Relaxed point defects in Nb2O5 (C2/m)

Each is one defect in a periodic cell, named by the atoms that it adds and removes. Nearby atoms may have rearranged, and its site needn't be the most stable one. Unless it was free, the lattice is the bulk crystal's, which may come from another functional.

N in place of one O atom (NNb18O44, charge +1), loosely relaxed in r2SCAN:
63
Lattice="-6.5015 -5.7358 3.9744 6.5015 -5.7358 -3.9744 6.3404 -5.7358 7.9717" pbc="T T T"
O 4.552 -5.736 -2.046
Nb 4.629 -9.533 -0.266
Nb 4.594 -5.736 -0.262
O 0.029 -7.648 -0.011
O 4.087 -7.64 0.015
O 2.405 -5.736 -0.01
O 0.028 -3.829 -0.014
O 4.086 -3.831 0.014
O 2.46 -9.573 0.107
N 0.013 -11.472 0.27
Nb 1.911 -7.637 0.301
Nb 1.91 -3.835 0.301
O 0.72 -11.463 1.487
O 4.537 -9.567 1.918
O -1.967 -7.648 1.916
O 4.452 -5.735 1.939
O -1.965 -3.825 1.916
O 8.373 -9.428 2.096
O 1.951 -7.606 2.091
O 1.949 -3.866 2.091
Nb 4.556 -13.379 3.712
Nb 10.976 -11.473 3.722
Nb 4.556 -9.565 3.712
Nb -1.873 -7.674 3.708
Nb 4.513 -5.736 3.725
O 2.311 -13.341 3.875
O 3.954 -11.472 3.857
O 2.31 -9.603 3.875
O -2.375 -5.736 3.938
O 6.424 -13.33 4.022
O 8.82 -11.473 3.992
O 6.424 -9.616 4.021
O 10.444 -9.523 3.951
O -0.002 -7.655 3.973
O 4.032 -7.666 4.013
Nb -4.52 -5.736 3.967
O -0.002 -3.818 3.975
O 4.032 -3.806 4.014
O -0.016 -11.474 4.057
O -4.043 -7.634 4.085
O 2.375 -5.737 4.128
Nb 1.857 -11.472 4.335
Nb 8.315 -9.554 4.298
Nb 1.871 -7.673 4.283
Nb 1.871 -3.8 4.283
O 4.376 -13.269 5.894
O 4.373 -9.673 5.894
O -1.962 -7.641 5.893
O 4.775 -5.737 5.919
O 8.353 -13.444 6.088
O 1.95 -11.472 6.099
O 8.355 -9.499 6.088
O 1.87 -7.783 6.07
Nb 4.486 -13.373 7.693
Nb 4.485 -9.573 7.692
O -0.075 -11.474 7.785
O 3.943 -7.686 7.926
O 2.277 -13.355 8.032
O 3.938 -11.473 8.033
O 2.277 -9.59 8.034
Nb 1.76 -11.473 8.192
Nb 1.814 -7.656 8.273
O 1.501 -11.475 10.044

N in place of one O atom (NNb18O44, charge +3), loosely relaxed in r2SCAN:
63
Lattice="-6.5015 -5.7358 3.9744 6.5015 -5.7358 -3.9744 6.3404 -5.7358 7.9717" pbc="T T T"
O 6.53 -5.794 -3.788
O 4.497 -5.678 -2.044
Nb 4.589 -9.565 -0.261
Nb 4.579 -5.731 -0.267
O 4.04 -7.653 0.045
O 2.372 -9.606 0.135
O 6.447 -9.533 0.067
O 2.432 -5.734 0.083
O 4.111 -3.801 0.139
Nb 1.916 -7.633 0.311
Nb 1.869 -3.824 0.272
O 4.384 -9.797 1.941
O -1.8 -7.742 1.914
O 4.721 -5.749 1.91
O -1.993 -3.796 1.922
N 2.749 -11.956 1.997
O 8.473 -9.589 2.075
O 1.658 -7.672 2.083
O 1.912 -3.732 2.068
O 0.028 -11.524 3.743
Nb 10.953 -11.478 3.724
Nb 4.539 -9.57 3.731
Nb -1.917 -7.666 3.707
Nb 4.49 -5.751 3.684
O -2.393 -5.764 3.798
Nb -4.635 -5.733 3.844
O 4.028 -3.781 3.797
O 2.293 -9.592 3.878
O -4.111 -7.666 3.89
O 3.972 -7.663 3.891
O 8.806 -11.482 3.978
O 10.486 -9.554 3.995
O 6.411 -9.488 3.971
O 6.391 -5.786 4.047
O 2.363 -5.745 3.976
O 2.332 -13.374 4.099
Nb 4.546 -13.389 4.145
Nb 1.833 -11.458 4.233
O 4.073 -11.469 4.174
Nb 8.293 -9.554 4.264
Nb 1.821 -7.655 4.27
O -0.133 -7.599 4.28
Nb 1.824 -3.821 4.262
O 4.334 -9.51 5.903
O 4.561 -5.68 5.909
O 4.464 -13.51 5.956
O 1.93 -7.744 6.043
O -2.825 -6.997 5.991
O 8.188 -13.447 6.051
O 1.834 -11.469 6.053
O 8.403 -9.612 6.054
Nb 4.463 -9.557 7.693
O -0.122 -7.613 7.755
Nb 4.517 -13.386 7.893
O 6.364 -13.305 7.893
O 3.987 -11.497 7.922
O 6.343 -9.56 7.929
O 2.312 -13.372 8.015
Nb 1.737 -11.471 8.044
O 2.273 -9.584 7.999
O 3.93 -7.641 7.986
Nb 1.79 -7.642 8.238
O 1.863 -11.483 9.975

N in place of one O atom (NNb18O44, atomic moments summing to 0.7 μB), loosely relaxed in r2SCAN:
63
Lattice="-6.5015 -5.7358 3.9744 6.5015 -5.7358 -3.9744 6.3404 -5.7358 7.9717" pbc="T T T"
O 6.492 -5.735 -3.92
O 4.501 -5.739 -2.075
Nb 4.55 -9.557 -0.287
Nb 4.571 -5.735 -0.281
O 2.383 -9.556 0.014
O 6.424 -9.551 0.032
O 4.061 -7.651 0.013
O 2.383 -5.735 0.024
O 6.446 -5.732 -0.024
O 4.061 -3.82 0.012
Nb 1.882 -7.643 0.289
Nb 1.881 -3.828 0.289
O 4.467 -9.651 1.92
O -1.933 -7.645 1.891
O 4.471 -5.738 1.902
O -1.933 -3.827 1.892
O 1.958 -11.472 2.084
O 8.354 -9.58 2.098
O 1.88 -7.632 2.082
O 1.88 -3.839 2.082
Nb 4.535 -13.435 3.713
Nb 10.957 -11.471 3.708
Nb 4.534 -9.507 3.714
Nb -1.951 -7.649 3.687
Nb 4.502 -5.735 3.696
N 4.042 -11.471 3.931
O 10.464 -9.547 3.937
O -2.466 -5.735 3.918
O 2.316 -13.405 3.999
O 8.783 -11.471 3.999
O 2.317 -9.537 4
O 6.417 -9.411 4.002
O -4.119 -7.65 3.988
O -0.078 -7.652 4.005
O 3.973 -7.619 4
O 2.318 -5.735 3.998
O 3.973 -3.851 3.999
Nb 1.848 -11.471 4.263
Nb 8.288 -9.55 4.277
Nb 1.806 -7.644 4.279
Nb -4.621 -5.736 4.265
Nb 1.806 -3.826 4.279
O 4.429 -13.245 5.873
O 4.429 -9.699 5.873
O -2.034 -7.557 5.894
O 4.488 -5.737 5.892
O 8.335 -13.362 6.07
O 1.907 -11.472 6.057
O 8.336 -9.581 6.07
O 1.851 -7.627 6.073
Nb 4.461 -13.371 7.676
Nb 4.461 -9.571 7.677
O 6.343 -13.405 7.94
O -0.104 -11.469 7.916
O 6.343 -9.536 7.94
O 3.962 -7.661 7.91
O 2.301 -13.375 7.99
O 3.955 -11.472 8.002
O 2.301 -9.568 7.99
O -0.085 -7.794 7.976
Nb 1.768 -11.472 8.251
Nb 1.787 -7.657 8.252
O 1.75 -11.472 10.046

N in place of one O atom (NNb18O44, charge +2, atomic moments summing to 0.8 μB), loosely relaxed in r2SCAN:
63
Lattice="-6.5015 -5.7358 3.9744 6.5015 -5.7358 -3.9744 6.3404 -5.7358 7.9717" pbc="T T T"
O 4.53 -5.814 -2.08
Nb 4.529 -9.561 -0.326
Nb 4.524 -5.754 -0.29
O 4.011 -3.829 -0.077
O 2.371 -5.743 0.013
O 2.453 -9.563 0.109
O 4.082 -7.675 0.128
O 6.315 -9.503 0.265
Nb 1.852 -7.641 0.278
Nb 1.898 -3.813 0.306
O -1.911 -7.622 1.852
O 4.397 -5.628 1.904
O -1.812 -3.752 1.88
O 1.917 -11.513 2.074
O 8.3 -9.576 2.103
O 1.832 -7.651 2.068
O 1.706 -3.823 2.094
O 4.614 -10.726 2.515
N 4.179 -11.375 3.585
Nb -1.965 -7.651 3.638
Nb 4.539 -13.494 3.678
Nb 10.955 -11.443 3.679
Nb 4.494 -5.677 3.687
O 3.949 -7.594 3.834
O 10.455 -9.514 3.882
O 6.43 -9.179 3.941
O -2.441 -5.722 3.93
O 2.35 -13.342 4.011
O -0.096 -11.411 4.043
O 8.789 -11.447 4.002
O 2.378 -9.537 3.961
O -0.101 -7.672 4.023
O -4.122 -7.643 3.969
O 2.265 -5.697 4.003
Nb 4.585 -9.384 4.075
O 3.93 -3.832 4.083
Nb 1.767 -11.416 4.236
Nb 1.766 -7.604 4.25
Nb 8.331 -9.5 4.271
Nb -4.642 -5.736 4.251
Nb 1.755 -3.774 4.296
O 4.417 -13.078 5.812
O 4.499 -9.75 5.905
O -2.042 -7.722 5.871
O 4.445 -5.832 5.866
O 1.979 -11.428 6.023
O 1.925 -7.688 6.04
O 8.427 -13.445 6.059
O 8.224 -9.591 6.051
Nb 4.458 -13.316 7.604
Nb 4.491 -9.541 7.794
O 6.337 -13.435 7.862
O -0.118 -11.397 7.892
O 6.352 -9.492 7.898
O 3.982 -7.652 7.899
O 6.33 -17.108 7.968
O 2.329 -13.331 7.973
O 3.988 -11.428 8.036
O 2.329 -9.544 7.979
O -0.083 -7.726 7.964
Nb 1.762 -11.426 8.225
Nb 1.793 -7.623 8.238
O 1.808 -11.428 10.025

N in place of one O atom (NNb40O99, charge -1), loosely relaxed in r2SCAN:
140
Lattice="-12.8956 0 -0.0152 -6.3404 9.5597 -7.9717 -6.3404 -9.5597 -7.9717" pbc="T T T"
O -16.77 0.022 -15.92
Nb -23.681 0.027 -15.618
O -21.07 -1.91 -14.052
O -21.08 1.937 -14.052
O -14.595 0.023 -14.042
O -17.249 -1.896 -13.873
O -17.241 1.94 -13.87
N -23.745 0.039 -13.844
Nb -21.07 -1.898 -12.253
Nb -21.077 1.923 -12.252
Nb -14.62 -3.805 -12.243
Nb -14.629 0.014 -12.241
Nb -14.616 3.833 -12.244
O -21.568 -3.818 -11.99
O -12.736 -3.806 -11.962
O -19.182 -1.919 -11.982
O -15.137 -1.897 -11.989
O -21.543 0.008 -11.986
O -16.813 0.018 -11.957
O -19.185 1.927 -11.977
O -15.12 1.927 -11.99
O -21.56 3.843 -11.992
O -16.795 3.839 -11.957
O -12.731 3.814 -11.967
O -16.796 -3.808 -11.95
O -10.334 -1.911 -11.907
O -12.773 -0.048 -11.861
O -10.339 1.935 -11.899
Nb -10.848 -3.817 -11.685
Nb -17.301 -1.899 -11.694
Nb -10.867 0 -11.734
Nb -17.304 1.93 -11.697
Nb -10.845 3.832 -11.683
O -8.226 -5.72 -10.056
O -14.67 -3.79 -10.065
O -8.201 -1.912 -10.054
O -14.737 0.032 -10.054
O -8.216 1.938 -10.055
O -14.671 3.838 -10.066
O -8.22 5.766 -10.058
O -17.295 -5.7 -9.897
O -10.854 -3.836 -9.883
O -17.308 -1.892 -9.892
O -10.8 0.034 -9.875
O -17.3 1.94 -9.894
O -10.854 3.869 -9.881
O -17.295 5.744 -9.897
Nb -14.682 -7.626 -8.269
Nb -8.222 -5.723 -8.253
Nb -14.671 -3.797 -8.262
Nb -8.226 -1.894 -8.255
Nb -14.688 0.027 -8.255
Nb -8.228 1.936 -8.255
Nb -14.673 3.845 -8.263
Nb -8.222 5.767 -8.255
Nb -14.685 7.673 -8.27
O -15.145 -9.538 -7.998
O -16.829 -7.6 -8.003
O -12.792 -7.601 -7.971
O -8.729 -7.628 -7.995
O -19.234 -5.713 -7.989
O -15.158 -5.703 -8.006
O -10.398 -5.717 -7.956
O -16.844 -3.803 -7.967
O -12.786 -3.788 -7.981
O -8.722 -3.809 -7.994
O -15.179 -1.888 -8.001
O -10.396 -1.9 -7.98
O -6.34 -1.902 -7.963
O -16.871 0.024 -7.963
O -12.802 0.038 -8.003
O -8.704 0.02 -7.995
O -19.236 1.948 -7.992
O -15.181 1.938 -7.996
O -10.391 1.944 -7.957
O -16.845 3.849 -7.97
O -12.785 3.827 -7.985
O -8.722 3.853 -8.005
O -15.163 5.747 -8.006
O -19.235 5.764 -7.994
O -10.398 5.761 -7.96
O -16.827 7.646 -7.98
O -12.793 7.654 -7.986
O -8.73 7.673 -7.996
Nb -10.907 0.021 -7.763
Nb -10.908 -7.63 -7.702
Nb -17.345 -5.723 -7.71
Nb -10.898 -3.806 -7.707
Nb -17.351 -1.893 -7.71
Nb -17.353 1.944 -7.71
Nb -10.9 3.85 -7.706
Nb -17.346 5.772 -7.709
Nb -10.91 7.675 -7.704
O -8.273 -5.717 -6.074
O -14.723 -3.799 -6.082
O -8.28 -1.904 -6.079
O -14.755 0.022 -6.079
O -8.271 1.944 -6.078
O -14.719 3.842 -6.082
O -8.274 5.756 -6.073
O -17.343 -5.719 -5.907
O -10.9 -3.81 -5.906
O -17.349 -1.899 -5.908
O -10.889 0.006 -5.948
O -17.355 1.944 -5.909
O -10.905 3.864 -5.903
O -17.355 5.753 -5.906
Nb -14.725 -3.805 -4.28
Nb -8.28 -1.901 -4.278
Nb -14.726 0.017 -4.272
Nb -8.28 1.93 -4.277
Nb -14.727 3.837 -4.28
O -12.839 -3.813 -4.005
O -8.773 -3.816 -4.017
O -4.004 -3.809 -3.975
O -15.232 -1.896 -4.026
O -10.448 -1.908 -4.009
O -6.394 -1.92 -4
O -12.85 0.011 -4.018
O -8.764 0.016 -4.034
O -4.033 0.015 -3.984
O -15.235 1.929 -4.024
O -10.449 1.937 -3.998
O -6.394 1.934 -3.997
O -12.842 3.818 -3.998
O -8.775 3.846 -4.014
O -4.008 3.836 -3.976
Nb -10.95 0.013 -3.758
Nb -10.953 -3.808 -3.727
Nb -4.508 -1.9 -3.716
Nb -4.51 1.923 -3.713
Nb -10.956 3.839 -3.726
O -8.335 -1.897 -2.101
O -1.951 0.022 -2.107
O -8.32 1.933 -2.1
O -10.921 -0.002 -1.98
O -4.514 -1.893 -1.914
O -4.517 1.935 -1.911
Nb -1.865 0.023 -0.296
O -12.917 0.031 -0.104
